Relaxed structures: Fm-3m Co2FeAl(100) on Fm-3m LiBr(100)

1 cell of Co2FeAl(100) on 1 of LiBr(100), with [01-1] along [011]; the film is strained by −3.6% and −3.6% in the plane and +3.9% along its normal. The learned potential PET-MAD placed the film on the substrate, for up to three pairs of terminations. DFT then relaxed up to 6 Å on each side of the interface, with the rest of the substrate held and the rest of the film rigid, and the same atoms of each slab alone.

The interface (5 Al, 7 Br, 10 Co, 5 Fe and 7 Li atoms), relaxed in r2SCAN+rVV10:
34
Lattice="3.8478 0 0 0 3.8478 0 0 0 46.08" pbc="T T F"
Br 1.925 1.92 6.849
Li 0.002 0.001 7.084
Li 1.936 1.931 9.563
Br 0.002 3.845 9.647
Li 0 0 12.33
Br 1.924 1.924 12.33
Br 0 0 15.05
Li 1.924 1.924 15.05
Li 0 0 17.771
Br 1.924 1.924 17.771
Br 0.002 3.847 20.448
Li 1.925 1.924 20.463
Li 3.825 0.01 23.083
Br 1.925 1.922 23.156
Fe 1.984 1.881 26.066
Al 0.054 3.808 26.089
Co 0.06 1.885 27.513
Co 1.976 3.806 27.513
Al 1.982 1.883 29.018
Fe 0.056 3.807 29.026
Co 0.058 1.883 30.474
Co 1.981 3.806 30.474
Fe 1.981 1.883 31.942
Al 0.057 3.807 31.942
Co 0.057 1.883 33.409
Co 1.981 3.807 33.409
Al 1.981 1.883 34.876
Fe 0.057 3.807 34.876
Co 0.057 1.883 36.342
Co 1.981 3.807 36.342
Fe 1.981 1.883 37.808
Al 0.057 3.807 37.808
Co 0.057 1.883 39.275
Co 1.981 3.807 39.275

The strained slab of Fm-3m Co2FeAl(100) alone (5 Al, 10 Co and 5 Fe atoms), relaxed in r2SCAN+rVV10:
20
Lattice="3.8478 0 0 0 3.8478 0 0 0 26.88" pbc="T T F"
Al 0.059 3.807 6.775
Fe 1.982 1.884 6.891
Co 0.058 1.883 8.257
Co 1.983 3.808 8.257
Al 1.982 1.884 9.79
Fe 0.059 3.807 9.784
Co 0.059 1.884 11.24
Co 1.983 3.808 11.24
Fe 1.983 1.884 12.707
Al 0.059 3.808 12.707
Co 0.059 1.884 14.173
Co 1.983 3.808 14.173
Al 1.983 1.884 15.64
Fe 0.059 3.808 15.64
Co 0.059 1.884 17.106
Co 1.983 3.808 17.106
Fe 1.983 1.884 18.573
Al 0.059 3.808 18.573
Co 0.059 1.884 20.039
Co 1.983 3.808 20.039

The interface (5 Al, 7 Br, 10 Co, 5 Fe and 7 Li atoms), relaxed in r2SCAN+rVV10:
34
Lattice="3.8478 0 0 0 3.8478 0 0 0 46.08" pbc="T T F"
Br 1.925 1.92 7.053
Li 0.002 0.001 7.287
Li 1.936 1.931 9.766
Br 0.002 3.845 9.85
Li 0 0 12.533
Br 1.924 1.924 12.533
Br 0 0 15.254
Li 1.924 1.924 15.254
Li 0 0 17.974
Br 1.924 1.924 17.974
Li 1.925 1.914 20.639
Br 3.842 3.84 20.667
Li 3.777 0.011 23.372
Br 1.907 1.911 23.353
Co 1.028 0.84 25.918
Co 2.894 2.706 25.906
Al 2.939 0.796 27.478
Fe 0.996 2.738 27.535
Co 1.002 0.807 28.972
Co 2.927 2.732 28.972
Fe 2.926 0.808 30.46
Al 1.001 2.733 30.476
Co 1.002 0.807 31.924
Co 2.926 2.731 31.924
Al 2.926 0.807 33.391
Fe 1.002 2.731 33.391
Co 1.002 0.807 34.857
Co 2.926 2.731 34.857
Fe 2.926 0.807 36.324
Al 1.002 2.731 36.324
Co 1.002 0.807 37.79
Co 2.926 2.731 37.79
Al 2.926 0.807 39.257
Fe 1.002 2.731 39.257

The strained slab of Fm-3m Co2FeAl(100) alone (5 Al, 10 Co and 5 Fe atoms), relaxed in r2SCAN+rVV10:
20
Lattice="3.8478 0 0 0 3.8478 0 0 0 26.88" pbc="T T F"
Co 0.982 0.786 6.715
Co 2.906 2.71 6.715
Al 2.906 0.786 8.272
Fe 0.982 2.71 8.331
Co 0.982 0.786 9.765
Co 2.906 2.71 9.765
Fe 2.906 0.786 11.247
Al 0.982 2.71 11.262
Co 0.982 0.786 12.707
Co 2.906 2.71 12.707
Al 2.906 0.786 14.173
Fe 0.982 2.71 14.173
Co 0.982 0.786 15.64
Co 2.906 2.71 15.64
Fe 2.906 0.786 17.106
Al 0.982 2.71 17.106
Co 0.982 0.786 18.573
Co 2.906 2.71 18.573
Al 2.906 0.786 20.039
Fe 0.982 2.71 20.039
